Relaxed structures from a DFT study of the Σ31 (651)[-111] symmetric tilt grain boundary in fcc Rh

They can include metastable forms and reference structures, such as a clean host or a free molecule. Learned potentials proposed many of the starting structures, and made any amorphous part.

The cleaved cell (Rh98, net moment 1.7 μB), relaxed in r2SCAN:
98
Lattice="6.5829 0 0 -2.1943 8.6389 0 0 0 37.2018" pbc="T T F"
Rh 4.387 0.302 6.815
Rh 0.046 5.893 7.258
Rh 2.214 4.365 7.5
Rh 4.358 2.778 7.675
Rh -0.008 1.215 7.908
Rh 0 8.375 8.125
Rh 2.243 6.842 8.335
Rh 4.412 5.305 8.559
Rh -0.003 3.745 8.762
Rh 2.18 2.224 9.006
Rh 4.385 0.701 9.328
Rh 4.395 7.803 9.516
Rh -0.001 6.28 9.796
Rh 2.204 4.765 10.039
Rh 4.403 3.239 10.273
Rh 0.012 1.693 10.5
Rh 2.195 0.158 10.759
Rh 2.195 7.268 11.026
Rh 4.4 5.746 11.244
Rh 0.01 4.203 11.482
Rh 2.198 2.658 11.694
Rh 4.393 1.137 11.934
Rh 4.387 8.233 12.202
Rh -0.001 6.696 12.45
Rh 2.204 5.164 12.667
Rh 4.4 3.632 12.897
Rh 0.004 2.097 13.124
Rh 2.195 0.557 13.367
Rh 2.189 7.67 13.654
Rh 4.392 6.139 13.897
Rh 0.018 4.611 14.123
Rh 2.21 3.071 14.324
Rh 4.394 1.532 14.568
Rh 6.58 -0.001 14.846
Rh -0.001 7.107 15.133
Rh 2.207 5.587 15.353
Rh 4.409 4.056 15.549
Rh 0.008 2.498 15.767
Rh 2.185 0.964 15.986
Rh 2.186 8.079 16.317
Rh 4.387 6.567 16.58
Rh 0.01 5.035 16.782
Rh 2.21 3.498 16.954
Rh 4.413 1.94 17.161
Rh -0.009 0.403 17.556
Rh -0.017 7.523 17.845
Rh 2.2 6.026 18.033
Rh 4.403 4.502 18.211
Rh 0.018 2.921 18.36
Rh 2.236 1.379 18.513
Rh 2.162 8.455 19.075
Rh 4.385 7.012 19.364
Rh 0.01 5.467 19.518
Rh 2.201 3.914 19.588
Rh 4.378 2.345 19.676
Rh 6.132 0.563 20.878
Rh 1.941 1.649 20.912
Rh -0.038 3.226 20.91
Rh 4.378 4.788 20.905
Rh 2.189 6.415 20.899
Rh -0.041 7.779 20.881
Rh 4.38 2.351 22.124
Rh 2.207 3.928 22.204
Rh 0.017 5.482 22.261
Rh 4.4 7.032 22.411
Rh 2.186 8.47 22.737
Rh 2.249 1.393 23.301
Rh 0.027 2.937 23.449
Rh 4.408 4.513 23.58
Rh 2.202 6.032 23.756
Rh -0.013 7.537 23.951
Rh -0.002 0.417 24.253
Rh 4.422 1.951 24.656
Rh 2.212 3.509 24.848
Rh 0.016 5.055 25.017
Rh 4.397 6.588 25.199
Rh 2.19 8.1 25.455
Rh 2.199 1 25.821
Rh 0.01 2.533 26.032
Rh 4.412 4.085 26.221
Rh 2.222 5.631 26.414
Rh 0.015 7.152 26.639
Rh 0.003 0.039 26.921
Rh 4.399 1.561 27.246
Rh 2.215 3.102 27.459
Rh 0.028 4.639 27.643
Rh 4.388 6.162 27.851
Rh 2.182 7.684 28.169
Rh 2.201 0.562 28.495
Rh 0.025 2.079 28.723
Rh 4.416 3.627 28.923
Rh 2.221 5.201 29.101
Rh 0.012 6.715 29.274
Rh 4.38 8.224 29.506
Rh 4.406 1.137 29.779
Rh 2.216 2.72 30.004
Rh 0.035 4.26 30.181
Rh 4.436 5.761 30.387
